Relaxed structures from a DFT study of interstitial H in amorphous In-W oxide (In:W = 14:1)

They can include metastable forms and reference structures, such as a clean host or a free molecule. Learned potentials proposed many of the starting structures, and made any amorphous part.

A periodic cell (HIn56O96W4, charge -1), relaxed in r2SCAN:
157
Lattice="12.7245 0 0 0 12.7245 0 0 0 12.7245" pbc="T T T"
In 11.545 1.783 0.113
O 4.272 6.521 0.058
O 7.882 0.099 0.237
O 0.875 2.71 0.189
O 3.983 3.844 0.286
In 2.046 0.889 0.42
O 11.037 3.751 0.443
O 6.818 4.992 0.543
In 2.07 6.365 0.475
In 5.693 12.694 0.468
In 8.88 4.356 0.579
O 12.682 5.867 0.726
W 6.183 6.91 0.796
O 1.225 10.461 0.823
O 3.695 12.387 0.896
O 11.431 8.388 1.151
In 12.186 11.75 1.184
O 5.588 8.529 1.405
O 8.319 10.179 1.747
O 10.99 0.729 1.839
O 8.539 2.619 1.769
In 0.219 4.005 1.786
O 7.668 7.107 1.797
In 10.903 6.495 1.941
W 3.914 3.682 2.096
O 2.201 4.907 2.064
In 0.434 9.052 2.147
O 1.188 0.045 2.155
In 8.381 0.581 2.207
O 2.695 2.363 2.21
O 1.758 7.574 2.152
O 5.131 5.666 2.323
O 5.292 2.583 2.435
O 6.311 12.275 2.448
In 2.912 11.409 2.585
O 9.369 5.12 2.654
In 6.431 10.015 2.738
O 11.804 10.522 2.92
O 12.257 5.428 3.339
In 9.72 9.991 3.334
O 4.478 10.244 3.396
O 12.684 2.694 3.495
O 10.06 7.794 3.534
In 8.325 3.42 3.674
In 8.253 6.637 3.719
In 1.574 1.377 3.812
In 1.476 6.306 3.77
O 1.775 10.041 3.811
O 9.461 12.231 3.76
In 11.114 0.935 3.946
O 3.882 4.398 3.877
In 5.436 0.927 3.955
O 7.505 1.451 4.043
O 3.385 0.278 4.07
W 5.006 6.18 4.144
O 3.528 7.205 4.149
O 6.214 7.505 4.218
O 7.78 10.026 4.425
O 7.097 4.979 4.468
O 10.198 2.748 4.646
O 0.157 0.053 4.79
In 0.072 10.534 4.877
In 11.996 4.106 5.028
O 0.244 7.852 4.998
In 3.581 9.412 5.027
O 10.76 9.809 5.314
In 7.952 12.216 5.317
In 10.836 7.559 5.526
O 1.45 5.156 5.586
O 5.891 12.286 5.633
O 4.83 2.146 5.699
O 1.988 2.222 5.762
In 3.464 3.808 5.796
O 4.868 5.524 5.84
O 8.534 7.15 5.8
O 11.021 5.507 6.208
O 10.706 0.388 6.284
In 3.319 0.621 6.331
H 8.657 3.98 6.34
In 7.593 8.969 6.322
O 3.211 11.164 6.34
O 5.513 9.309 6.453
O 2.89 8.253 6.617
O 8.052 1.016 6.745
In 9.656 2.284 6.654
In 7.407 5.457 6.668
In 1.106 7.162 6.779
In 0.002 0.621 6.917
O 12.146 2.789 6.946
In 10.537 11.116 6.935
O 0.068 10.931 6.953
O 8.443 10.869 6.984
In 6.28 1.811 7.273
In 5.225 11.248 7.335
O 11.211 7.792 7.591
O 6.403 3.875 7.742
In 1.117 3.753 7.771
O 3.163 4.006 7.817
O 1.824 0.31 7.858
O 6 6.609 7.943
O 4.693 0.605 8.041
In 4.524 8.136 7.979
In 1.985 10.577 8.012
O 0.526 5.733 8.233
In 10.843 5.85 8.355
O 8.037 8.54 8.388
O 1.127 8.552 8.597
O 9.509 2.666 8.65
O 8.698 5.694 8.654
In 4.789 4.952 8.796
O 3.961 10.12 8.756
O 10.574 10.61 8.931
O 11.981 0.433 9.103
In 11.88 8.989 9.129
O 6.382 10.994 9.148
In 8.438 10.345 9.255
In 7.924 3.831 9.406
O 3.475 6.695 9.352
O 6.836 1.828 9.479
In 11.33 2.416 9.561
O 0.848 2.711 9.63
In 7.27 7.117 9.706
In 1.257 0.527 9.926
O 11.224 4.455 9.903
In 1.301 6.776 9.899
O 1.481 11.2 9.947
O 5.577 8.581 9.988
In 4.776 1.416 10.072
O 4.266 3.488 10.326
O 6.381 5.182 10.261
O 11.759 7.125 10.388
W 5.133 10.549 10.523
O 8.805 11.961 10.538
O 4.361 12.134 10.548
In 11.042 11.902 10.701
In 8.155 1.195 11.109
O 8.966 9.184 11.146
O 12.105 9.793 11.06
O 2.754 1.358 11.184
O 10.396 1.357 11.18
In 2.274 3.4 11.188
In 4.08 7.685 11.151
O 1.457 5.242 11.349
O 8.143 3.31 11.492
O 3.72 9.763 11.477
O 1.91 7.865 11.62
In 1.489 9.946 11.565
In 11.696 5.298 11.708
In 5.9 3.79 11.864
O 6.792 7.343 11.914
O 6.275 10.813 11.946
O 5.793 1.618 11.956
In 10.684 8.339 11.954
O 0.165 0.171 12.066
In 8.525 10.797 12.482
O 9.989 6.247 12.646
O 10.576 11.287 12.677

A periodic cell (HIn56O96W4, charge -1), relaxed in HSE06:
157
Lattice="12.7245 0 0 0 12.7245 0 0 0 12.7245" pbc="T T T"
In 11.555 1.78 0.104
O 4.276 6.559 0.069
O 7.875 0.099 0.246
O 0.88 2.702 0.193
O 4.009 3.847 0.298
In 2.043 0.873 0.413
O 11.027 3.738 0.414
O 6.819 4.987 0.53
In 2.058 6.367 0.466
In 5.682 12.682 0.455
In 8.873 4.346 0.593
O 12.678 5.838 0.699
W 6.188 6.908 0.795
O 1.186 10.453 0.79
O 3.694 12.38 0.897
O 11.437 8.365 1.157
In 12.196 11.758 1.176
O 5.629 8.53 1.406
O 11.053 0.738 1.833
O 8.561 2.61 1.795
In 0.227 4.002 1.772
O 7.654 7.074 1.813
O 8.331 10.204 1.765
In 10.904 6.484 1.942
O 2.202 4.911 2.044
W 3.909 3.682 2.096
O 1.714 7.562 2.146
In 0.432 9.066 2.134
O 1.22 0.028 2.158
In 8.319 0.585 2.228
O 2.694 2.373 2.204
O 5.133 5.66 2.321
O 6.288 12.282 2.441
O 5.269 2.589 2.454
O 9.376 5.12 2.649
In 2.943 11.428 2.609
In 6.44 10.02 2.745
O 11.8 10.522 2.906
O 12.259 5.416 3.323
In 9.721 9.992 3.354
O 4.483 10.228 3.402
O 12.694 2.709 3.487
O 10.061 7.79 3.56
In 8.345 3.418 3.688
In 8.261 6.628 3.73
In 1.576 1.379 3.796
In 1.46 6.299 3.757
O 1.774 10.063 3.816
O 9.447 12.262 3.761
In 11.106 0.964 3.916
O 3.864 4.402 3.868
In 5.433 0.931 3.977
O 7.483 1.462 4.047
O 3.394 0.278 4.074
W 4.988 6.18 4.13
O 3.519 7.195 4.141
O 6.201 7.477 4.213
O 7.785 10.023 4.429
O 7.135 4.964 4.474
O 10.207 2.743 4.663
O 0.126 0.09 4.774
In 0.071 10.601 4.851
In 12.022 4.107 5.029
O 0.251 7.806 5.03
In 3.581 9.43 5.039
O 10.792 9.825 5.312
In 7.951 12.206 5.332
In 10.86 7.563 5.539
O 1.462 5.156 5.563
O 5.898 12.272 5.637
O 4.827 2.139 5.713
O 2.015 2.206 5.72
In 3.456 3.8 5.781
O 4.884 5.503 5.808
O 8.503 7.147 5.809
O 11.031 5.504 6.196
O 10.71 0.392 6.326
In 3.316 0.626 6.341
H 8.649 3.969 6.349
In 7.601 8.969 6.344
O 3.211 11.172 6.358
O 5.528 9.316 6.473
O 2.923 8.249 6.612
O 8.034 1.019 6.737
In 9.641 2.267 6.654
In 7.377 5.447 6.659
In 1.174 7.133 6.764
In 0.002 0.645 6.91
O 12.201 2.808 6.931
O 0.086 10.968 6.923
In 10.555 11.118 6.94
O 8.467 10.855 6.979
In 6.274 1.815 7.277
In 5.222 11.249 7.343
O 11.095 7.777 7.627
O 6.391 3.868 7.748
In 1.116 3.772 7.818
O 3.152 4.028 7.793
O 1.811 0.348 7.854
O 5.974 6.594 7.944
O 4.7 0.609 8.042
In 4.535 8.145 7.99
In 1.974 10.571 8.013
O 0.55 5.755 8.224
In 10.795 5.818 8.316
O 8.005 8.543 8.422
O 9.531 2.704 8.633
O 1.094 8.551 8.563
O 8.67 5.675 8.659
In 4.772 4.944 8.804
O 3.959 10.118 8.752
O 10.577 10.598 8.924
O 11.982 0.445 9.125
In 11.852 8.95 9.129
O 6.381 10.967 9.147
In 8.444 10.337 9.274
In 7.908 3.815 9.401
O 3.471 6.707 9.353
O 6.846 1.821 9.487
In 11.323 2.421 9.575
O 0.842 2.717 9.649
In 7.237 7.093 9.694
In 1.254 0.53 9.921
O 11.259 4.473 9.875
In 1.293 6.779 9.903
O 1.491 11.208 9.936
O 5.563 8.572 10.005
In 4.785 1.413 10.076
O 4.258 3.469 10.323
O 6.365 5.164 10.256
O 11.78 7.134 10.431
W 5.13 10.546 10.519
O 8.808 11.967 10.538
O 4.381 12.13 10.532
In 11.036 11.899 10.688
O 12.102 9.794 11.035
In 8.157 1.192 11.121
O 2.745 1.351 11.181
O 10.396 1.365 11.18
In 2.271 3.389 11.199
In 4.058 7.69 11.152
O 9.002 9.219 11.181
O 1.523 5.251 11.342
O 8.139 3.301 11.489
O 3.714 9.77 11.457
In 1.473 9.949 11.544
O 1.905 7.876 11.611
In 11.653 5.302 11.703
In 5.904 3.782 11.863
O 6.806 7.325 11.925
O 6.265 10.818 11.933
O 5.79 1.61 11.958
In 10.703 8.347 11.967
O 0.178 0.181 12.072
In 8.55 10.815 12.501
O 9.985 6.241 12.658
O 10.593 11.316 12.663

A periodic cell (HIn56O96W4, charge -1), relaxed in r2SCAN:
157
Lattice="12.7245 0 0 0 12.7245 0 0 0 12.7245" pbc="T T T"
O 4.256 6.566 0.077
O 7.877 0.132 0.163
In 11.58 1.782 0.217
O 0.9 2.682 0.263
O 3.989 3.867 0.304
In 5.701 0.006 0.434
In 2.053 0.839 0.42
O 11.063 3.767 0.401
In 2.066 6.41 0.443
In 8.887 4.355 0.566
O 6.826 5.002 0.565
O 12.68 5.904 0.697
O 1.207 10.464 0.773
W 6.178 6.932 0.872
O 3.71 12.381 0.903
O 11.427 8.419 1.166
In 12.181 11.736 1.188
O 5.591 8.553 1.487
O 8.339 10.294 1.748
O 8.666 2.581 1.754
In 0.229 4.059 1.76
O 7.681 7.12 1.844
O 10.997 0.69 1.89
In 10.904 6.514 1.937
W 3.902 3.711 2.108
O 2.211 4.951 2.057
O 1.788 7.634 2.12
In 0.439 9.088 2.132
O 1.198 0.028 2.174
In 8.393 0.528 2.153
O 2.705 2.391 2.246
O 5.147 5.752 2.337
O 6.284 12.298 2.416
O 5.295 2.645 2.475
O 9.396 5.111 2.633
In 2.95 11.443 2.615
In 6.449 10.082 2.742
O 11.815 10.528 2.947
O 12.286 5.447 3.31
In 9.722 10.007 3.348
O 12.62 2.693 3.446
O 10.082 7.81 3.548
O 4.513 10.32 3.464
In 8.411 3.358 3.657
In 1.452 6.388 3.722
In 1.537 1.387 3.792
In 8.304 6.599 3.756
O 1.798 10.086 3.829
O 9.469 12.253 3.793
O 7.499 1.423 3.942
O 3.915 4.501 3.872
In 5.421 0.953 3.964
In 11.067 0.979 4.012
O 3.371 0.303 4.104
W 4.93 6.289 4.142
O 3.509 7.365 4.177
O 6.269 7.458 4.242
O 7.8 10.013 4.396
O 7.315 4.869 4.598
O 0.122 0.102 4.831
O 10.188 2.812 4.802
In 0.09 10.568 4.893
In 12.068 4.08 4.992
O 0.278 7.919 5.054
In 3.577 9.518 5.083
O 10.789 9.828 5.351
In 8.028 12.443 5.379
O 1.589 5.282 5.503
In 10.86 7.608 5.542
O 1.929 2.381 5.634
O 4.756 2.202 5.681
O 5.96 12.418 5.723
In 3.424 3.912 5.781
O 4.891 5.624 5.84
O 8.534 7.182 5.82
O 11.221 5.575 6.065
O 10.634 0.415 6.338
In 7.596 9.05 6.274
In 3.225 0.757 6.361
O 5.484 9.384 6.42
O 3.136 11.299 6.438
O 8.034 1.444 6.565
In 7.311 5.506 6.631
O 2.859 8.402 6.717
In 1.184 7.041 6.755
In 9.768 2.453 6.902
In 10.536 11.131 6.948
In 12.649 0.591 6.978
O 12.064 2.829 7.029
O 0.133 11.023 6.971
O 8.432 11.013 6.956
In 6.193 1.848 7.261
In 5.181 11.327 7.35
O 9.03 4.577 7.617
O 6.341 3.905 7.697
O 10.982 7.673 7.663
O 3.166 4.023 7.815
O 1.732 1.014 7.902
In 1.181 3.475 7.921
O 6.087 6.624 8.014
In 4.641 8.157 7.99
In 1.996 10.291 7.984
O 4.61 0.651 8.053
O 0.556 5.589 8.218
In 10.882 5.641 8.167
O 7.929 8.64 8.315
O 0.999 8.434 8.55
In 4.805 4.964 8.83
O 3.994 10.096 8.771
O 10.563 10.55 8.905
O 9.413 2.215 8.957
In 11.757 8.849 9.147
O 6.361 11.066 9.144
O 11.98 0.394 9.152
In 8.413 10.395 9.205
In 7.937 3.783 9.338
O 3.509 6.726 9.324
O 6.767 1.834 9.462
In 11.308 2.381 9.738
H 8.934 6.351 9.763
O 1.543 11.2 9.831
O 0.733 2.741 9.868
O 11.049 4.451 9.889
In 1.304 6.712 9.877
In 7.379 7.237 9.86
In 1.252 0.524 9.954
O 5.63 8.6 10.017
In 4.742 1.454 10.091
O 6.458 5.132 10.225
O 4.233 3.531 10.351
O 11.847 7.13 10.498
W 5.136 10.574 10.529
O 8.844 11.955 10.506
O 4.37 12.159 10.578
In 11.07 11.841 10.704
In 8.255 1.215 10.985
O 12.11 9.811 11.001
In 4.098 7.701 11.146
O 8.948 9.181 11.125
O 2.755 1.359 11.197
O 10.454 1.267 11.323
In 2.296 3.403 11.306
O 1.481 5.245 11.372
O 8.166 3.303 11.471
O 3.719 9.786 11.468
In 1.484 9.963 11.506
O 1.929 7.884 11.554
In 11.648 5.325 11.678
In 5.941 3.806 11.854
O 6.287 10.805 11.946
O 5.719 1.676 11.98
O 6.739 7.373 11.98
In 10.673 8.364 11.98
O 0.213 0.14 12.088
In 8.518 10.818 12.451
O 9.978 6.272 12.675
O 10.587 11.215 12.68

A periodic cell (HIn56O96W4, charge -1), relaxed in HSE06:
157
Lattice="12.7245 0 0 0 12.7245 0 0 0 12.7245" pbc="T T T"
O 4.253 6.603 0.09
O 7.87 0.137 0.17
In 11.587 1.783 0.207
O 0.901 2.679 0.257
O 4.005 3.867 0.314
In 2.05 0.83 0.416
O 11.045 3.755 0.386
In 2.056 6.411 0.438
In 5.69 12.722 0.424
In 8.87 4.34 0.588
O 6.816 4.991 0.558
O 12.675 5.872 0.656
O 1.166 10.456 0.742
W 6.171 6.926 0.877
O 3.707 12.379 0.908
O 11.427 8.393 1.159
In 12.189 11.747 1.179
O 5.623 8.549 1.496
In 0.237 4.057 1.742
O 8.674 2.567 1.787
O 8.345 10.328 1.76
O 11.059 0.705 1.889
In 10.897 6.501 1.93
O 7.657 7.077 1.864
O 2.206 4.956 2.039
W 3.893 3.719 2.106
O 1.733 7.617 2.118
In 0.428 9.097 2.111
O 1.229 0.017 2.18
In 8.335 0.528 2.174
O 2.698 2.407 2.243
O 5.127 5.74 2.339
O 6.266 12.308 2.41
O 5.267 2.659 2.503
O 9.395 5.106 2.631
In 2.978 11.465 2.641
In 6.455 10.085 2.748
O 11.807 10.526 2.929
O 12.28 5.44 3.283
O 12.64 2.714 3.448
In 9.717 10.002 3.36
O 4.515 10.308 3.469
O 10.082 7.8 3.557
In 8.435 3.351 3.677
In 1.425 6.384 3.725
In 1.543 1.394 3.784
In 8.306 6.588 3.769
O 1.797 10.108 3.836
O 9.455 12.283 3.796
O 3.878 4.505 3.87
In 5.42 0.961 3.987
In 11.068 0.996 3.985
O 7.48 1.433 3.957
O 3.382 0.31 4.111
W 4.891 6.283 4.134
O 3.488 7.366 4.178
O 6.246 7.409 4.239
O 7.805 9.962 4.381
O 7.383 4.849 4.636
O 0.101 0.131 4.818
O 10.205 2.795 4.812
In 0.088 10.629 4.862
In 12.079 4.091 4.98
O 0.281 7.866 5.064
In 3.575 9.527 5.091
O 10.819 9.833 5.34
In 8.042 12.475 5.403
O 1.565 5.266 5.495
In 10.876 7.603 5.538
O 1.951 2.352 5.626
O 4.757 2.194 5.699
O 5.982 12.411 5.729
In 3.416 3.894 5.772
O 4.887 5.602 5.813
O 8.514 7.191 5.823
O 11.194 5.557 6.05
In 7.598 9.055 6.284
O 10.644 0.41 6.37
In 3.231 0.755 6.376
O 5.49 9.383 6.432
O 3.155 11.299 6.447
O 8.036 1.469 6.574
In 7.312 5.507 6.642
O 2.867 8.404 6.718
In 1.208 7.042 6.754
In 9.785 2.443 6.907
O 0.15 11.042 6.941
O 8.452 11.009 6.933
In 10.55 11.123 6.941
In 12.654 0.603 6.976
O 12.088 2.838 7.025
In 6.196 1.862 7.268
In 5.191 11.325 7.351
O 9.013 4.594 7.646
O 6.332 3.907 7.705
O 10.981 7.655 7.66
O 3.151 4.041 7.798
O 1.732 0.979 7.897
In 1.17 3.519 7.933
O 6.07 6.618 8.012
In 4.641 8.162 7.997
In 1.997 10.297 7.983
O 4.632 0.656 8.052
In 10.869 5.631 8.142
O 0.57 5.616 8.215
O 7.92 8.651 8.327
O 0.993 8.441 8.547
In 4.793 4.957 8.835
O 3.999 10.094 8.765
O 9.439 2.246 8.949
O 10.564 10.534 8.887
In 11.751 8.832 9.142
O 6.362 11.041 9.14
O 11.991 0.398 9.17
In 8.421 10.391 9.217
In 7.924 3.772 9.341
O 3.514 6.734 9.326
O 6.784 1.83 9.473
In 11.32 2.384 9.742
H 8.904 6.366 9.808
O 1.547 11.198 9.826
In 1.259 0.52 9.944
O 0.743 2.743 9.851
O 11.098 4.461 9.865
In 1.3 6.716 9.886
In 7.346 7.227 9.85
O 5.62 8.591 10.031
In 4.756 1.449 10.094
O 6.444 5.108 10.22
O 4.23 3.508 10.341
O 11.843 7.139 10.518
W 5.132 10.572 10.52
O 8.852 11.964 10.499
O 4.381 12.154 10.553
In 11.067 11.838 10.691
In 8.271 1.216 10.994
O 12.099 9.813 10.981
In 4.079 7.704 11.147
O 2.745 1.351 11.193
O 8.973 9.22 11.156
O 10.463 1.28 11.316
In 2.295 3.392 11.298
O 1.576 5.26 11.359
O 3.717 9.79 11.447
O 8.165 3.295 11.475
In 1.467 9.961 11.489
O 1.921 7.895 11.551
In 11.586 5.33 11.677
In 5.942 3.794 11.852
O 6.277 10.819 11.928
O 5.705 1.67 11.985
O 6.742 7.357 11.999
In 10.678 8.371 11.982
O 0.224 0.152 12.098
In 8.537 10.841 12.465
O 9.961 6.267 12.686
O 10.6 11.25 12.667
